Relaxed surfaces of ZrSn2 (Fddd)

Miller indices refer to the conventional cell with roughly a = 5.7 Å, b = 9.7 Å, c = 9.9 Å. A slab's termination, or an adsorbate's site, needn't be the most stable one. Unless it was free, the lattice is the bulk crystal's, which may come from another functional.

A (001) slab (8 Sn and 4 Zr atoms), relaxed in RPBE:
12
Lattice="5.6727 0 0 -2.7384 4.968 0 0 0 22.5591" pbc="T T F"
Sn 1.483 1.698 7.349
Sn -1.385 3.27 7.349
Zr 4.255 0 7.616
Sn 0.045 0.868 9.983
Zr 2.885 2.484 10.017
Sn 0.053 4.1 9.983
Zr 0.049 2.484 12.542
Sn 2.881 0.868 12.576
Sn 2.89 4.1 12.576
Zr 1.418 0 14.943
Sn 4.32 1.698 15.21
Sn 1.451 3.27 15.21
